Relaxed structures from a DFT study of In at the (10-11)[1-210] symmetric tilt grain boundary in hcp Ru

They can include metastable forms and reference structures, such as a clean host or a free molecule. Learned potentials proposed many of the starting structures, and made any amorphous part.

A periodic cell (InRu139), relaxed in r2SCAN with the first 20 atoms held:
140
Lattice="6.7603 -4.8633 0 6.7603 4.8633 0 0 0 28.8611" pbc="T T T"
Ru 6.084 -2.667 0
Ru 8.788 -2.667 0
Ru 2.028 -0.428 0
Ru 4.732 -0.428 0
Ru 7.436 -0.428 0
Ru 10.14 -0.428 0
Ru 12.844 -0.428 0
Ru 4.732 2.196 0
Ru 7.436 2.196 0
Ru 10.14 2.196 0
Ru 7.436 -4.095 1.885
Ru 3.38 0.768 1.885
Ru 6.084 0.768 1.885
Ru 8.788 0.768 1.885
Ru 11.492 0.768 1.885
Ru 7.436 -4.095 26.977
Ru 3.38 0.768 26.977
Ru 6.084 0.768 26.977
Ru 8.788 0.768 26.977
Ru 11.492 0.768 26.977
Ru 4.731 -1.518 2.273
Ru 7.434 -1.518 2.273
Ru 10.138 -1.518 2.273
Ru 6.083 3.345 2.274
Ru 8.786 3.345 2.273
Ru 6.083 -3.007 3.971
Ru 8.788 -3.009 3.968
Ru 4.731 1.855 3.968
Ru 7.436 1.855 3.968
Ru 10.139 1.855 3.968
Ru 0.674 -0.391 4.291
Ru 3.38 -0.391 4.29
Ru 6.083 -0.391 4.29
Ru 8.787 -0.391 4.29
Ru 11.492 -0.391 4.29
Ru 4.731 -1.88 6.006
Ru 7.435 -1.88 6.005
Ru 10.14 -1.878 6.006
Ru 6.083 2.985 6.008
Ru 8.786 2.985 6.006
Ru 6.082 -4.124 6.354
Ru 2.026 0.743 6.352
Ru 4.731 0.743 6.352
Ru 7.433 0.743 6.352
Ru 10.139 0.742 6.351
Ru 3.378 -0.75 8.049
Ru 8.788 -0.75 8.049
Ru 6.083 -0.756 8.06
Ru 11.488 -0.749 8.052
Ru 7.438 4.114 8.051
Ru 4.728 -2.991 8.398
Ru 7.435 -2.991 8.398
Ru 3.377 1.868 8.397
Ru 6.082 1.866 8.403
Ru 8.787 1.869 8.397
Ru 2.025 0.387 10.124
Ru 4.727 0.381 10.103
Ru 7.436 0.381 10.102
Ru 10.138 0.388 10.125
Ru 12.842 0.368 10.122
Ru 3.375 -1.864 10.433
Ru 6.081 -1.869 10.441
Ru 8.787 -1.865 10.433
Ru 4.722 2.993 10.438
Ru 7.44 2.993 10.438
Ru 4.718 -3.381 12.108
Ru 7.447 -3.38 12.108
Ru 6.082 1.502 12.127
Ru 3.367 1.518 12.157
Ru 8.797 1.518 12.157
Ru 2.028 -0.787 12.54
Ru 10.133 -0.787 12.54
Ru 4.712 -0.724 12.471
Ru 7.449 -0.724 12.471
Ru 6.08 4.082 12.534
Ru 3.306 -2.239 14.431
In 6.081 -2.201 14.431
Ru 8.856 -2.239 14.431
Ru 0.679 0.359 14.431
Ru 3.394 0.373 14.43
Ru 8.767 0.374 14.431
Ru 11.481 0.359 14.431
Ru 6.08 0.479 14.431
Ru 4.697 2.642 14.431
Ru 7.464 2.642 14.432
Ru 2.028 -0.787 16.321
Ru 10.132 -0.787 16.32
Ru 6.08 4.082 16.327
Ru 4.711 -0.723 16.391
Ru 7.449 -0.724 16.391
Ru 3.367 1.519 16.704
Ru 6.082 1.502 16.734
Ru 8.797 1.518 16.705
Ru 4.717 -3.38 16.754
Ru 7.446 -3.38 16.753
Ru 3.375 -1.864 18.428
Ru 6.081 -1.869 18.42
Ru 8.788 -1.865 18.428
Ru 4.722 2.993 18.423
Ru 7.439 2.993 18.424
Ru 2.024 0.386 18.736
Ru 10.138 0.387 18.737
Ru 12.842 0.368 18.739
Ru 4.727 0.38 18.758
Ru 7.436 0.38 18.759
Ru 4.728 -2.992 20.464
Ru 7.435 -2.992 20.464
Ru 3.376 1.867 20.464
Ru 6.081 1.864 20.458
Ru 8.786 1.867 20.464
Ru 3.377 -0.751 20.813
Ru 6.082 -0.757 20.802
Ru 8.787 -0.751 20.813
Ru 11.487 -0.75 20.811
Ru 7.437 4.113 20.811
Ru 6.082 -4.123 22.507
Ru 2.026 0.743 22.51
Ru 4.731 0.744 22.51
Ru 7.434 0.744 22.509
Ru 10.139 0.743 22.51
Ru 4.731 -1.879 22.856
Ru 7.435 -1.879 22.857
Ru 10.14 -1.878 22.855
Ru 6.083 2.986 22.854
Ru 8.786 2.986 22.855
Ru 0.674 -0.391 24.572
Ru 3.38 -0.391 24.572
Ru 6.083 -0.392 24.571
Ru 8.787 -0.391 24.572
Ru 11.492 -0.391 24.572
Ru 6.083 -3.008 24.891
Ru 8.788 -3.009 24.893
Ru 4.732 1.855 24.894
Ru 7.435 1.855 24.894
Ru 10.14 1.855 24.894
Ru 4.731 -1.519 26.589
Ru 7.435 -1.519 26.588
Ru 10.138 -1.519 26.589
Ru 6.083 3.343 26.589
Ru 8.787 3.344 26.589

A periodic cell (InRu139), relaxed in r2SCAN with the first 20 atoms held:
140
Lattice="6.7603 -4.8633 0 6.7603 4.8633 0 0 0 28.8611" pbc="T T T"
Ru 6.084 -2.667 0
Ru 8.788 -2.667 0
Ru 2.028 -0.428 0
Ru 4.732 -0.428 0
Ru 7.436 -0.428 0
Ru 10.14 -0.428 0
Ru 12.844 -0.428 0
Ru 4.732 2.196 0
Ru 7.436 2.196 0
Ru 10.14 2.196 0
Ru 7.436 -4.095 1.885
Ru 3.38 0.768 1.885
Ru 6.084 0.768 1.885
Ru 8.788 0.768 1.885
Ru 11.492 0.768 1.885
Ru 7.436 -4.095 26.977
Ru 3.38 0.768 26.977
Ru 6.084 0.768 26.977
Ru 8.788 0.768 26.977
Ru 11.492 0.768 26.977
Ru 4.731 -1.517 2.273
Ru 7.435 -1.519 2.274
Ru 10.138 -1.517 2.273
Ru 6.083 3.346 2.273
Ru 8.786 3.346 2.273
Ru 6.084 -3.007 3.967
Ru 8.787 -3.008 3.967
Ru 4.733 1.858 3.97
Ru 7.435 1.858 3.971
Ru 10.138 1.858 3.97
Ru 0.675 -0.391 4.29
Ru 3.378 -0.388 4.291
Ru 6.084 -0.389 4.291
Ru 8.786 -0.389 4.291
Ru 11.491 -0.387 4.291
Ru 4.729 -1.875 6.002
Ru 7.435 -1.879 6.016
Ru 10.14 -1.875 6.003
Ru 6.081 2.991 6.004
Ru 8.788 2.991 6.004
Ru 10.138 0.746 6.35
Ru 6.081 -4.114 6.351
Ru 2.027 0.75 6.351
Ru 4.729 0.745 6.35
Ru 7.434 0.744 6.356
Ru 6.082 -0.741 8.037
Ru 8.786 -0.741 8.037
Ru 3.374 -0.737 8.07
Ru 11.494 -0.736 8.069
Ru 7.434 4.107 8.066
Ru 4.73 -2.984 8.393
Ru 7.433 -2.985 8.411
Ru 3.375 1.879 8.393
Ru 6.08 1.87 8.404
Ru 8.786 1.87 8.404
Ru 2.046 0.356 10.077
Ru 4.71 0.395 10.123
Ru 7.433 0.373 10.126
Ru 10.157 0.395 10.123
Ru 12.82 0.356 10.076
Ru 6.049 -1.817 10.398
Ru 8.817 -1.816 10.398
Ru 3.371 -1.872 10.454
Ru 4.734 2.991 10.453
Ru 7.433 3.001 10.455
Ru 4.674 -3.361 12.165
In 7.433 -3.314 12.183
Ru 3.432 1.502 12.166
Ru 6.063 1.492 12.152
Ru 8.803 1.492 12.152
Ru 7.432 -0.658 12.524
Ru 2.046 -0.857 12.569
Ru 4.742 -0.797 12.552
Ru 10.122 -0.797 12.552
Ru 6.057 4.007 12.569
Ru 3.37 0.391 14.436
Ru 6.074 0.4 14.445
Ru 8.79 0.4 14.445
Ru 11.494 0.392 14.435
Ru 4.71 2.631 14.449
Ru 7.432 2.64 14.398
Ru 3.393 -2.232 14.451
Ru 6.059 -2.206 14.539
Ru 8.805 -2.207 14.54
Ru 0.672 0.358 14.493
Ru 2.018 -0.778 16.346
Ru 4.721 -0.789 16.333
Ru 7.432 -0.784 16.34
Ru 10.144 -0.789 16.333
Ru 6.086 4.086 16.347
Ru 4.728 -3.371 16.718
Ru 7.433 -3.356 16.733
Ru 3.379 1.493 16.718
Ru 6.08 1.507 16.73
Ru 8.787 1.507 16.73
Ru 3.382 -1.876 18.424
Ru 6.078 -1.875 18.424
Ru 8.788 -1.876 18.424
Ru 4.724 2.987 18.424
Ru 7.433 2.988 18.426
Ru 4.732 0.372 18.741
Ru 7.433 0.37 18.742
Ru 10.134 0.372 18.742
Ru 2.026 0.368 18.752
Ru 12.84 0.368 18.752
Ru 4.729 -3.004 20.461
Ru 7.433 -3.002 20.463
Ru 3.377 1.859 20.461
Ru 6.081 1.863 20.462
Ru 8.785 1.862 20.462
Ru 3.378 -0.759 20.808
Ru 6.082 -0.757 20.81
Ru 8.787 -0.757 20.81
Ru 11.49 -0.76 20.808
Ru 7.434 4.103 20.807
Ru 6.082 -4.124 22.508
Ru 2.026 0.739 22.508
Ru 4.73 0.737 22.509
Ru 7.434 0.738 22.509
Ru 10.138 0.737 22.509
Ru 4.731 -1.883 22.855
Ru 7.435 -1.882 22.854
Ru 10.139 -1.883 22.855
Ru 6.082 2.981 22.855
Ru 8.788 2.981 22.855
Ru 0.675 -0.394 24.572
Ru 3.38 -0.394 24.572
Ru 6.083 -0.394 24.571
Ru 8.787 -0.393 24.571
Ru 11.491 -0.394 24.572
Ru 6.083 -3.011 24.893
Ru 8.787 -3.011 24.892
Ru 4.731 1.853 24.893
Ru 7.435 1.853 24.893
Ru 10.139 1.853 24.893
Ru 4.73 -1.52 26.588
Ru 7.435 -1.52 26.588
Ru 10.139 -1.52 26.589
Ru 6.083 3.344 26.588
Ru 8.787 3.344 26.588

A periodic cell (InRu139), relaxed in r2SCAN with the first 20 atoms held:
140
Lattice="6.7603 -4.8633 0 6.7603 4.8633 0 0 0 28.8611" pbc="T T T"
Ru 6.084 -2.667 0
Ru 8.788 -2.667 0
Ru 2.028 -0.428 0
Ru 4.732 -0.428 0
Ru 7.436 -0.428 0
Ru 10.14 -0.428 0
Ru 12.844 -0.428 0
Ru 4.732 2.196 0
Ru 7.436 2.196 0
Ru 10.14 2.196 0
Ru 7.436 -4.095 1.885
Ru 3.38 0.768 1.885
Ru 6.084 0.768 1.885
Ru 8.788 0.768 1.885
Ru 11.492 0.768 1.885
Ru 7.436 -4.095 26.977
Ru 3.38 0.768 26.977
Ru 6.084 0.768 26.977
Ru 8.788 0.768 26.977
Ru 11.492 0.768 26.977
Ru 4.73 -1.519 2.273
Ru 7.435 -1.518 2.277
Ru 10.139 -1.518 2.274
Ru 6.083 3.345 2.272
Ru 8.786 3.345 2.273
Ru 6.083 -3.008 3.969
Ru 8.789 -3.008 3.969
Ru 4.732 1.855 3.969
Ru 7.436 1.855 3.971
Ru 10.139 1.855 3.969
Ru 0.675 -0.389 4.292
Ru 3.378 -0.391 4.291
Ru 6.083 -0.393 4.291
Ru 8.787 -0.393 4.291
Ru 11.492 -0.39 4.291
Ru 4.73 -1.882 6.009
Ru 7.435 -1.879 6.009
Ru 10.141 -1.882 6.009
Ru 6.081 2.985 6.006
Ru 8.789 2.985 6.006
Ru 6.083 -4.122 6.35
Ru 2.026 0.741 6.351
Ru 4.73 0.74 6.35
Ru 7.434 0.738 6.36
Ru 10.139 0.741 6.351
Ru 6.076 -0.745 8.05
Ru 8.793 -0.746 8.05
Ru 3.381 -0.757 8.057
Ru 11.489 -0.757 8.057
Ru 7.434 4.106 8.059
Ru 4.735 -2.993 8.408
Ru 7.433 -3.002 8.414
Ru 3.372 1.87 8.408
Ru 6.076 1.873 8.394
Ru 8.791 1.873 8.394
Ru 2.03 0.367 10.125
Ru 4.733 0.382 10.133
Ru 7.434 0.42 10.082
Ru 10.134 0.381 10.133
Ru 12.838 0.367 10.125
Ru 3.391 -1.863 10.445
Ru 6.048 -1.89 10.402
Ru 8.819 -1.89 10.402
Ru 4.716 3 10.445
Ru 7.433 2.985 10.461
Ru 7.434 -3.491 12.138
Ru 6.063 1.542 12.145
Ru 8.805 1.542 12.145
Ru 4.743 -3.358 12.153
Ru 3.364 1.506 12.154
In 7.433 -0.869 12.531
Ru 4.665 -0.79 12.546
Ru 10.2 -0.791 12.546
Ru 2.05 -0.793 12.556
Ru 6.055 4.071 12.555
Ru 0.672 0.401 14.448
Ru 3.386 0.399 14.442
Ru 11.478 0.4 14.442
Ru 3.383 -2.207 14.457
Ru 6.08 0.434 14.46
Ru 8.785 0.435 14.46
Ru 7.433 2.648 14.465
Ru 4.722 2.656 14.455
Ru 6.056 -2.254 14.551
Ru 8.809 -2.254 14.551
Ru 2.024 -0.776 16.334
Ru 4.73 -0.767 16.343
Ru 7.431 -0.782 16.328
Ru 10.134 -0.766 16.343
Ru 6.08 4.088 16.333
Ru 7.433 -3.355 16.717
Ru 4.73 -3.347 16.713
Ru 3.376 1.517 16.712
Ru 6.082 1.513 16.733
Ru 8.785 1.514 16.734
Ru 3.38 -1.865 18.425
Ru 6.08 -1.863 18.425
Ru 8.785 -1.864 18.425
Ru 4.725 2.998 18.424
Ru 7.433 2.991 18.417
Ru 2.027 0.378 18.747
Ru 7.433 0.381 18.739
Ru 12.838 0.378 18.747
Ru 4.729 0.38 18.75
Ru 10.137 0.38 18.75
Ru 4.729 -2.994 20.46
Ru 7.433 -2.997 20.461
Ru 3.376 1.869 20.46
Ru 6.081 1.868 20.462
Ru 8.785 1.868 20.462
Ru 3.376 -0.752 20.807
Ru 6.083 -0.752 20.809
Ru 8.785 -0.753 20.809
Ru 11.492 -0.752 20.806
Ru 7.434 4.111 20.804
Ru 6.082 -4.12 22.508
Ru 2.025 0.744 22.508
Ru 4.73 0.743 22.509
Ru 7.434 0.742 22.508
Ru 10.138 0.743 22.509
Ru 4.731 -1.878 22.854
Ru 7.435 -1.877 22.853
Ru 10.139 -1.878 22.854
Ru 6.083 2.986 22.855
Ru 8.787 2.986 22.855
Ru 0.675 -0.39 24.572
Ru 3.379 -0.39 24.571
Ru 6.083 -0.391 24.571
Ru 8.787 -0.39 24.571
Ru 11.491 -0.39 24.571
Ru 6.083 -3.008 24.893
Ru 8.787 -3.008 24.893
Ru 4.731 1.856 24.892
Ru 7.435 1.856 24.892
Ru 10.139 1.856 24.892
Ru 4.73 -1.519 26.588
Ru 7.434 -1.519 26.588
Ru 10.139 -1.519 26.588
Ru 6.083 3.344 26.588
Ru 8.786 3.344 26.588

A periodic cell (InRu139), relaxed in r2SCAN with the first 20 atoms held:
140
Lattice="6.7603 -4.8633 0 6.7603 4.8633 0 0 0 28.8611" pbc="T T T"
Ru 6.084 -2.667 0
Ru 8.788 -2.667 0
Ru 2.028 -0.428 0
Ru 4.732 -0.428 0
Ru 7.436 -0.428 0
Ru 10.14 -0.428 0
Ru 12.844 -0.428 0
Ru 4.732 2.196 0
Ru 7.436 2.196 0
Ru 10.14 2.196 0
Ru 7.436 -4.095 1.885
Ru 3.38 0.768 1.885
Ru 6.084 0.768 1.885
Ru 8.788 0.768 1.885
Ru 11.492 0.768 1.885
Ru 7.436 -4.095 26.977
Ru 3.38 0.768 26.977
Ru 6.084 0.768 26.977
Ru 8.788 0.768 26.977
Ru 11.492 0.768 26.977
Ru 4.73 -1.518 2.274
Ru 7.434 -1.517 2.275
Ru 10.138 -1.518 2.274
Ru 6.082 3.344 2.273
Ru 8.787 3.344 2.273
Ru 6.083 -3.008 3.968
Ru 8.788 -3.009 3.968
Ru 4.731 1.854 3.969
Ru 7.435 1.856 3.971
Ru 10.14 1.855 3.97
Ru 0.675 -0.39 4.293
Ru 3.378 -0.392 4.291
Ru 6.083 -0.391 4.29
Ru 8.786 -0.391 4.29
Ru 11.491 -0.392 4.291
Ru 4.731 -1.878 6.008
Ru 7.434 -1.879 6.007
Ru 10.139 -1.878 6.009
Ru 6.083 2.984 6.007
Ru 8.787 2.983 6.008
Ru 6.081 -4.123 6.352
Ru 2.026 0.741 6.352
Ru 4.73 0.743 6.355
Ru 7.433 0.744 6.355
Ru 10.137 0.743 6.355
Ru 3.38 -0.754 8.056
Ru 6.081 -0.752 8.052
Ru 8.787 -0.753 8.052
Ru 11.489 -0.754 8.056
Ru 7.434 4.112 8.055
Ru 4.73 -2.996 8.397
Ru 7.433 -2.995 8.404
Ru 3.376 1.867 8.396
Ru 6.081 1.867 8.398
Ru 8.785 1.867 8.399
Ru 2.029 0.387 10.117
Ru 4.727 0.379 10.116
Ru 7.433 0.381 10.124
Ru 10.14 0.379 10.117
Ru 12.838 0.387 10.117
Ru 3.367 -1.865 10.449
Ru 6.069 -1.857 10.43
Ru 8.796 -1.857 10.429
Ru 4.738 2.998 10.449
Ru 7.433 2.991 10.457
Ru 4.734 -3.36 12.14
Ru 7.435 -3.312 12.079
Ru 3.373 1.503 12.14
Ru 6.08 1.497 12.151
Ru 8.787 1.496 12.15
Ru 2.077 -0.806 12.472
Ru 4.725 -0.773 12.523
Ru 10.14 -0.773 12.524
Ru 6.027 4.058 12.47
Ru 7.432 -0.785 12.556
Ru 3.37 -2.192 14.431
Ru 6.076 -2.146 14.43
Ru 8.788 -2.146 14.43
In 0.671 0.376 14.431
Ru 3.412 0.417 14.431
Ru 6.052 0.41 14.431
Ru 8.813 0.41 14.43
Ru 11.451 0.417 14.431
Ru 7.433 2.551 14.429
Ru 4.735 2.671 14.431
Ru 4.725 -0.774 16.338
Ru 7.432 -0.785 16.305
Ru 10.139 -0.774 16.338
Ru 2.077 -0.806 16.39
Ru 6.026 4.057 16.39
Ru 4.733 -3.36 16.721
Ru 3.373 1.503 16.721
Ru 6.08 1.497 16.71
Ru 8.787 1.497 16.711
Ru 7.434 -3.311 16.782
Ru 3.367 -1.865 18.412
Ru 6.07 -1.857 18.432
Ru 8.796 -1.857 18.432
Ru 4.738 2.998 18.413
Ru 7.433 2.992 18.404
Ru 2.028 0.387 18.744
Ru 4.727 0.379 18.744
Ru 7.433 0.38 18.737
Ru 10.14 0.379 18.744
Ru 12.837 0.387 18.744
Ru 4.73 -2.997 20.465
Ru 7.433 -2.996 20.457
Ru 3.376 1.866 20.465
Ru 6.081 1.866 20.463
Ru 8.785 1.866 20.463
Ru 3.38 -0.755 20.805
Ru 6.081 -0.753 20.809
Ru 8.787 -0.753 20.81
Ru 11.488 -0.755 20.805
Ru 7.434 4.111 20.806
Ru 6.082 -4.123 22.509
Ru 2.026 0.741 22.509
Ru 4.731 0.743 22.506
Ru 7.434 0.744 22.507
Ru 10.137 0.743 22.506
Ru 4.731 -1.877 22.853
Ru 7.435 -1.879 22.855
Ru 10.139 -1.877 22.853
Ru 6.083 2.984 22.854
Ru 8.787 2.984 22.855
Ru 0.675 -0.39 24.569
Ru 3.378 -0.391 24.571
Ru 6.083 -0.391 24.572
Ru 8.787 -0.391 24.572
Ru 11.492 -0.391 24.571
Ru 6.082 -3.009 24.893
Ru 8.788 -3.009 24.893
Ru 4.731 1.854 24.892
Ru 7.435 1.855 24.891
Ru 10.14 1.854 24.892
Ru 4.731 -1.519 26.588
Ru 7.435 -1.518 26.587
Ru 10.139 -1.519 26.588
Ru 6.082 3.343 26.589
Ru 8.787 3.343 26.589

A slab (InRu139), relaxed in r2SCAN with the first 20 atoms held:
140
Lattice="6.7603 -4.8633 0 6.7603 4.8633 0 0 0 39.89" pbc="T T F"
Ru 7.432 -4.081 17.035
Ru 3.376 0.782 17.035
Ru 6.08 0.782 17.035
Ru 8.784 0.782 17.035
Ru 11.488 0.782 17.035
Ru 6.08 -2.662 18.92
Ru 8.784 -2.662 18.92
Ru 2.024 -0.418 18.92
Ru 4.728 -0.418 18.92
Ru 7.432 -0.418 18.92
Ru 10.136 -0.418 18.92
Ru 12.84 -0.418 18.92
Ru 4.728 2.201 18.92
Ru 7.432 2.201 18.92
Ru 10.136 2.201 18.92
Ru 7.432 -4.086 20.806
Ru 3.376 0.777 20.806
Ru 6.08 0.777 20.806
Ru 8.784 0.777 20.806
Ru 11.488 0.777 20.806
Ru 2.023 -0.717 6.501
Ru 4.728 -0.717 6.501
Ru 7.432 -0.717 6.501
Ru 10.136 -0.717 6.501
Ru 6.08 4.146 6.501
Ru 4.726 -3.374 6.781
Ru 7.431 -3.374 6.781
Ru 3.374 1.489 6.781
Ru 6.078 1.489 6.781
Ru 8.783 1.489 6.781
Ru 3.374 -1.839 8.438
Ru 6.078 -1.839 8.438
Ru 8.782 -1.839 8.438
Ru 4.726 3.024 8.438
Ru 7.43 3.024 8.438
Ru 2.021 0.398 8.763
Ru 4.725 0.398 8.763
Ru 7.43 0.398 8.763
Ru 10.134 0.398 8.763
Ru 12.838 0.398 8.763
Ru 4.727 -2.984 10.514
Ru 7.431 -2.984 10.514
Ru 3.374 1.879 10.514
Ru 6.079 1.879 10.514
Ru 8.783 1.879 10.514
Ru 3.375 -0.74 10.853
Ru 6.079 -0.74 10.853
Ru 8.784 -0.74 10.853
Ru 11.488 -0.74 10.853
Ru 7.431 4.123 10.853
Ru 6.079 -4.108 12.552
Ru 2.023 0.755 12.552
Ru 4.727 0.755 12.552
Ru 7.431 0.755 12.552
Ru 10.136 0.755 12.552
Ru 4.727 -1.864 12.903
Ru 7.431 -1.864 12.903
Ru 10.135 -1.864 12.903
Ru 6.079 2.999 12.903
Ru 8.783 2.999 12.903
Ru 0.671 -0.38 14.625
Ru 3.375 -0.38 14.625
Ru 6.08 -0.38 14.625
Ru 8.784 -0.38 14.625
Ru 11.488 -0.38 14.625
Ru 6.08 -2.996 14.941
Ru 8.784 -2.996 14.941
Ru 4.728 1.867 14.941
Ru 7.432 1.867 14.941
Ru 10.136 1.867 14.941
Ru 4.727 -1.507 16.641
Ru 7.432 -1.507 16.641
Ru 10.136 -1.507 16.641
Ru 6.079 3.356 16.642
Ru 8.783 3.356 16.642
Ru 4.727 -1.509 21.199
Ru 7.432 -1.508 21.199
Ru 10.136 -1.509 21.199
Ru 6.079 3.353 21.197
Ru 8.784 3.354 21.197
Ru 6.08 -2.998 22.896
Ru 8.785 -2.998 22.896
Ru 4.728 1.864 22.898
Ru 7.432 1.865 22.899
Ru 10.136 1.864 22.897
Ru 0.671 -0.38 23.22
Ru 3.376 -0.382 23.218
Ru 6.08 -0.381 23.218
Ru 8.783 -0.381 23.218
Ru 11.488 -0.382 23.218
Ru 4.728 -1.868 24.94
Ru 7.432 -1.868 24.94
Ru 10.135 -1.868 24.939
Ru 6.079 2.995 24.938
Ru 8.783 2.995 24.938
Ru 6.079 -4.113 25.282
Ru 2.023 0.75 25.282
Ru 4.728 0.753 25.287
Ru 7.431 0.753 25.285
Ru 10.134 0.753 25.286
Ru 3.376 -0.741 26.995
Ru 6.078 -0.74 26.991
Ru 8.785 -0.74 26.992
Ru 11.487 -0.741 26.995
Ru 7.431 4.123 26.99
Ru 4.725 -2.986 27.337
Ru 7.431 -2.989 27.341
Ru 3.376 1.878 27.337
Ru 6.08 1.88 27.332
Ru 8.782 1.88 27.332
Ru 2.025 0.39 29.037
Ru 4.729 0.38 29.039
Ru 7.431 0.385 29.038
Ru 10.134 0.38 29.039
Ru 12.837 0.39 29.036
Ru 3.365 -1.854 29.397
Ru 6.082 -1.861 29.38
Ru 8.779 -1.861 29.38
Ru 4.736 3.009 29.397
Ru 7.431 3.006 29.393
Ru 4.735 -3.343 31.131
Ru 7.431 -3.327 31.107
Ru 3.364 1.52 31.13
Ru 6.076 1.51 31.126
Ru 8.785 1.51 31.125
Ru 2.028 -0.725 31.427
Ru 7.431 -0.731 31.448
Ru 6.073 4.138 31.427
Ru 4.72 -0.728 31.458
Ru 10.141 -0.728 31.458
Ru 8.786 -2.25 33.107
Ru 3.361 -2.233 33.109
Ru 6.075 -2.249 33.106
Ru 7.432 2.519 33.135
Ru 4.74 2.629 33.109
Ru 3.423 0.406 33.408
Ru 6.055 0.395 33.379
Ru 8.807 0.393 33.378
Ru 11.438 0.406 33.407
In 0.67 0.285 33.938

A slab (InRu139), relaxed in r2SCAN with the first 20 atoms held:
140
Lattice="6.7603 -4.8633 0 6.7603 4.8633 0 0 0 39.89" pbc="T T F"
Ru 7.432 -4.081 17.035
Ru 3.376 0.782 17.035
Ru 6.08 0.782 17.035
Ru 8.784 0.782 17.035
Ru 11.488 0.782 17.035
Ru 6.08 -2.662 18.92
Ru 8.784 -2.662 18.92
Ru 2.024 -0.418 18.92
Ru 4.728 -0.418 18.92
Ru 7.432 -0.418 18.92
Ru 10.136 -0.418 18.92
Ru 12.84 -0.418 18.92
Ru 4.728 2.201 18.92
Ru 7.432 2.201 18.92
Ru 10.136 2.201 18.92
Ru 7.432 -4.086 20.806
Ru 3.376 0.777 20.806
Ru 6.08 0.777 20.806
Ru 8.784 0.777 20.806
Ru 11.488 0.777 20.806
Ru 2.02 -0.721 6.502
Ru 4.724 -0.721 6.502
Ru 7.428 -0.721 6.502
Ru 10.132 -0.721 6.502
Ru 6.076 4.142 6.502
Ru 4.723 -3.378 6.782
Ru 7.427 -3.378 6.782
Ru 3.371 1.485 6.782
Ru 6.075 1.485 6.782
Ru 8.779 1.485 6.782
Ru 3.371 -1.843 8.438
Ru 6.075 -1.843 8.439
Ru 8.779 -1.843 8.438
Ru 4.723 3.02 8.439
Ru 7.427 3.02 8.439
Ru 2.018 0.394 8.764
Ru 4.722 0.394 8.764
Ru 7.426 0.394 8.764
Ru 10.13 0.394 8.764
Ru 12.834 0.394 8.764
Ru 4.723 -2.987 10.514
Ru 7.428 -2.987 10.514
Ru 3.371 1.876 10.514
Ru 6.075 1.876 10.514
Ru 8.78 1.876 10.514
Ru 3.372 -0.743 10.853
Ru 6.077 -0.743 10.853
Ru 8.781 -0.743 10.853
Ru 11.485 -0.743 10.853
Ru 7.429 4.12 10.853
Ru 6.077 -4.11 12.552
Ru 2.021 0.753 12.552
Ru 4.725 0.753 12.552
Ru 7.429 0.753 12.552
Ru 10.133 0.753 12.552
Ru 4.725 -1.867 12.903
Ru 7.429 -1.867 12.903
Ru 10.133 -1.867 12.903
Ru 6.077 2.997 12.903
Ru 8.781 2.997 12.903
Ru 0.67 -0.381 14.625
Ru 3.374 -0.381 14.625
Ru 6.078 -0.381 14.625
Ru 8.782 -0.381 14.625
Ru 11.486 -0.381 14.625
Ru 6.078 -2.998 14.941
Ru 8.782 -2.998 14.941
Ru 4.726 1.865 14.941
Ru 7.43 1.866 14.941
Ru 10.134 1.866 14.941
Ru 4.726 -1.508 16.642
Ru 7.431 -1.508 16.642
Ru 10.135 -1.508 16.642
Ru 6.079 3.355 16.642
Ru 8.782 3.356 16.641
Ru 4.727 -1.508 21.198
Ru 7.43 -1.508 21.198
Ru 10.135 -1.509 21.198
Ru 6.079 3.354 21.198
Ru 8.783 3.354 21.198
Ru 6.079 -2.998 22.898
Ru 8.783 -2.999 22.896
Ru 4.727 1.864 22.897
Ru 7.431 1.864 22.897
Ru 10.135 1.864 22.896
Ru 0.669 -0.382 23.217
Ru 3.373 -0.382 23.217
Ru 6.078 -0.382 23.218
Ru 8.783 -0.382 23.217
Ru 11.487 -0.382 23.217
Ru 4.725 -1.869 24.937
Ru 7.43 -1.869 24.937
Ru 10.135 -1.869 24.938
Ru 6.077 2.995 24.94
Ru 8.78 2.995 24.939
Ru 6.077 -4.113 25.283
Ru 2.021 0.751 25.283
Ru 4.724 0.751 25.285
Ru 7.429 0.751 25.285
Ru 10.132 0.751 25.283
Ru 3.372 -0.742 26.992
Ru 6.077 -0.747 26.999
Ru 8.782 -0.742 26.992
Ru 11.481 -0.74 26.984
Ru 7.432 4.123 26.985
Ru 4.722 -2.982 27.331
Ru 7.43 -2.982 27.331
Ru 3.37 1.875 27.335
Ru 6.076 1.872 27.337
Ru 8.781 1.875 27.335
Ru 4.724 0.377 29.038
Ru 7.428 0.376 29.038
Ru 12.836 0.379 29.03
Ru 2.009 0.397 29.056
Ru 10.142 0.397 29.056
Ru 3.369 -1.856 29.386
Ru 6.075 -1.869 29.387
Ru 8.781 -1.857 29.387
Ru 4.722 2.999 29.373
Ru 7.428 2.998 29.373
Ru 4.736 -3.355 31.103
Ru 7.413 -3.355 31.104
Ru 3.373 1.517 31.121
Ru 6.074 1.516 31.1
Ru 8.776 1.517 31.121
Ru 4.74 -0.707 31.445
Ru 7.41 -0.707 31.444
Ru 6.074 4.137 31.423
Ru 2.025 -0.726 31.452
Ru 10.124 -0.726 31.453
Ru 3.347 -2.287 33.114
Ru 8.802 -2.288 33.114
Ru 4.691 2.633 33.105
Ru 7.458 2.632 33.105
Ru 0.608 0.359 33.401
Ru 3.381 0.395 33.388
Ru 8.767 0.396 33.389
Ru 11.541 0.359 33.4
Ru 6.074 0.528 33.391
In 6.075 -2.108 33.819
